Relaxed structures: Ni(001) on SiO2(110) (rutile structure)

The metal film is strained to fit the substrate, and the learned potential PET-MAD placed it. DFT then relaxed the substrate's upper half and the film's two nearest planes, with the rest of the film rigid.

The interface (44 Ni, 48 O and 24 Si atoms), relaxed in r2SCAN+rVV10:
116
Lattice="0 -5.3358 0 11.8098 -2.6679 0 0 0 26.444" pbc="T T F"
O 2.953 -5.339 5.5
O 8.857 -5.339 5.5
O 2.953 -2.671 5.5
O 8.857 -2.671 5.5
O 6.994 -6.672 6.539
Si 8.858 -6.673 6.499
O 10.722 -6.672 6.537
O 1.089 -4.004 6.539
Si 2.953 -4.005 6.499
O 4.817 -4.004 6.537
O 6.994 -4.004 6.539
Si 8.858 -4.005 6.499
O 10.722 -4.004 6.537
O 1.089 -1.336 6.539
Si 2.953 -1.337 6.499
O 4.817 -1.336 6.537
Si 5.905 -5.338 6.781
Si 0 -2.67 6.781
Si 5.905 -2.67 6.781
Si 0 -0.002 6.781
O 2.953 -5.337 7.809
O 8.858 -5.337 7.809
O 2.953 -2.669 7.809
O 8.858 -2.669 7.809
O 5.905 -5.336 8.478
O 0 -2.668 8.478
O 5.905 -2.668 8.478
O 0 -0.001 8.478
O 7.71 -6.67 9.617
O 10.004 -6.67 9.617
Si 2.952 -5.336 9.617
Si 8.857 -5.336 9.617
Si 0 -4.002 9.617
O 1.806 -4.002 9.617
O 4.099 -4.002 9.617
Si 5.905 -4.002 9.617
O 7.71 -4.002 9.617
O 10.004 -4.002 9.617
Si 2.952 -2.668 9.617
Si 8.857 -2.668 9.617
Si 0 -1.334 9.617
O 1.806 -1.334 9.617
O 4.099 -1.334 9.617
Si 5.905 -1.334 9.617
O 5.905 -2.668 10.696
O 0 -5.335 10.768
O 5.905 -5.335 10.754
O 0 -2.67 10.768
O 2.952 -2.668 11.444
O 8.861 -2.67 11.442
O 2.965 -5.332 11.458
O 8.849 -5.34 11.46
Si 5.907 -5.335 12.429
Si 0.005 -2.667 12.502
Si 11.807 -2.671 12.505
Si 8.82 -6.676 12.64
Si 2.995 -3.998 12.643
Si 8.809 -4.006 12.638
Si 3.004 -1.331 12.639
O 10.696 -6.669 12.664
O 7.023 -6.644 12.728
O 1.115 -4.002 12.665
O 4.794 -4.026 12.739
O 7.022 -4.03 12.717
O 10.692 -4.01 12.651
O 1.117 -1.33 12.652
O 4.794 -1.306 12.717
Si 5.911 -2.665 13.303
O 2.949 -2.664 13.713
O 8.864 -2.674 13.707
O 2.936 -5.331 13.764
O 8.875 -5.345 13.774
Ni 7.556 -5.857 15.52
Ni 2.134 -5.643 15.546
Ni 9.809 -5.004 15.53
Ni 6.449 -3.694 15.546
Ni 5.481 -1.612 15.539
Ni 10.849 -7.19 15.641
Ni 4.383 -4.782 15.55
Ni 1.084 -3.454 15.637
Ni 8.638 -2.762 15.6
Ni 3.307 -2.55 15.594
Ni 0.062 -1.318 15.611
Ni 9.194 -6.531 17.331
Ni 11.333 -5.559 17.347
Ni 5.971 -5.324 17.29
Ni 0.611 -5.086 17.348
Ni 8.101 -4.339 17.318
Ni 2.747 -4.112 17.333
Ni 10.248 -3.399 17.338
Ni 4.887 -3.154 17.336
Ni 7.054 -2.151 17.331
Ni 1.69 -1.911 17.338
Ni 3.837 -0.972 17.322
Ni 10.802 -7.142 19.131
Ni 7.581 -5.929 19.131
Ni 2.213 -5.686 19.131
Ni 9.728 -4.959 19.131
Ni 4.36 -4.716 19.131
Ni 6.507 -3.746 19.131
Ni 1.139 -3.504 19.131
Ni 8.655 -2.776 19.131
Ni 3.286 -2.533 19.131
Ni 5.434 -1.563 19.131
Ni 0.066 -1.321 19.131
Ni 9.191 -6.535 20.864
Ni 11.339 -5.565 20.864
Ni 5.97 -5.323 20.864
Ni 0.602 -5.08 20.864
Ni 8.118 -4.353 20.864
Ni 2.75 -4.11 20.864
Ni 10.265 -3.382 20.864
Ni 4.897 -3.14 20.864
Ni 7.044 -2.17 20.864
Ni 1.676 -1.927 20.864
Ni 3.823 -0.957 20.864

The substrate's slab alone (48 O and 24 Si atoms), relaxed in r2SCAN+rVV10:
72
Lattice="0 -5.3358 0 11.8098 -2.6679 0 0 0 26.444" pbc="T T F"
O 2.953 -5.339 5.5
O 8.857 -5.339 5.5
O 2.953 -2.671 5.5
O 8.857 -2.671 5.5
O 6.994 -6.672 6.539
Si 8.858 -6.673 6.499
O 10.722 -6.672 6.538
O 1.089 -4.004 6.539
Si 2.953 -4.005 6.499
O 4.817 -4.004 6.538
O 6.994 -4.004 6.539
Si 8.858 -4.005 6.499
O 10.722 -4.004 6.538
O 1.089 -1.336 6.539
Si 2.953 -1.337 6.499
O 4.817 -1.336 6.538
Si 5.905 -5.338 6.781
Si 0 -2.67 6.781
Si 5.905 -2.67 6.781
Si 0 -0.002 6.781
O 2.953 -5.337 7.809
O 8.858 -5.337 7.809
O 2.953 -2.669 7.809
O 8.858 -2.669 7.809
O 5.905 -5.336 8.478
O 0 -2.668 8.478
O 5.905 -2.668 8.478
O 0 -0.001 8.478
O 7.71 -6.67 9.617
O 10.004 -6.67 9.617
Si 2.952 -5.336 9.617
Si 8.857 -5.336 9.617
Si 0 -4.002 9.617
O 1.806 -4.002 9.617
O 4.099 -4.002 9.617
Si 5.905 -4.002 9.617
O 7.71 -4.002 9.617
O 10.004 -4.002 9.617
Si 2.952 -2.668 9.617
Si 8.857 -2.668 9.617
Si 0 -1.334 9.617
O 1.806 -1.334 9.617
O 4.099 -1.334 9.617
Si 5.905 -1.334 9.617
O 5.905 -5.336 10.756
O 0 -2.668 10.756
O 5.905 -2.668 10.756
O 0 -0.001 10.756
O 2.952 -5.337 11.425
O 8.857 -5.337 11.425
O 2.952 -2.669 11.425
O 8.857 -2.669 11.425
Si 5.905 -5.337 12.453
Si 0 -2.67 12.453
Si 5.905 -2.67 12.453
Si 0 -0.002 12.453
O 6.994 -6.671 12.696
Si 8.857 -6.672 12.735
O 10.721 -6.671 12.696
O 1.089 -4.003 12.696
Si 2.953 -4.005 12.735
O 4.816 -4.003 12.696
O 6.994 -4.003 12.696
Si 8.857 -4.005 12.735
O 10.721 -4.003 12.696
O 1.089 -1.336 12.696
Si 2.953 -1.337 12.735
O 4.816 -1.336 12.696
O 2.953 -5.339 13.734
O 8.857 -5.339 13.734
O 2.953 -2.671 13.734
O 8.857 -2.671 13.734

The strained film alone (44 Ni atoms), relaxed in r2SCAN+rVV10:
44
Lattice="0 -5.3358 0 11.8098 -2.6679 0 0 0 26.444" pbc="T T F"
Ni 8.079 -6.759 15.745
Ni 10.226 -5.789 15.745
Ni 4.858 -5.547 15.745
Ni 7.005 -4.576 15.745
Ni 1.637 -4.334 15.745
Ni 9.152 -3.606 15.745
Ni 3.784 -3.364 15.745
Ni 11.3 -2.636 15.745
Ni 5.931 -2.394 15.745
Ni 0.563 -2.151 15.745
Ni 2.711 -1.181 15.745
Ni 9.689 -7.365 17.471
Ni 6.468 -6.153 17.471
Ni 8.616 -5.183 17.471
Ni 3.247 -4.94 17.471
Ni 10.763 -4.212 17.471
Ni 5.395 -3.97 17.471
Ni 0.027 -3.727 17.471
Ni 7.542 -3 17.471
Ni 2.174 -2.757 17.471
Ni 4.321 -1.787 17.471
Ni 1.1 -0.574 17.471
Ni 8.078 -6.76 19.28
Ni 10.226 -5.789 19.28
Ni 4.858 -5.547 19.28
Ni 7.005 -4.577 19.28
Ni 1.637 -4.334 19.28
Ni 9.152 -3.607 19.28
Ni 3.784 -3.364 19.28
Ni 11.299 -2.636 19.28
Ni 5.931 -2.394 19.28
Ni 0.563 -2.151 19.28
Ni 2.71 -1.181 19.28
Ni 9.689 -7.366 21.014
Ni 6.468 -6.153 21.014
Ni 8.615 -5.183 21.014
Ni 3.247 -4.941 21.014
Ni 10.762 -4.213 21.014
Ni 5.394 -3.97 21.014
Ni 0.026 -3.728 21.014
Ni 7.542 -3 21.014
Ni 2.173 -2.758 21.014
Ni 4.321 -1.788 21.014
Ni 1.1 -0.575 21.014
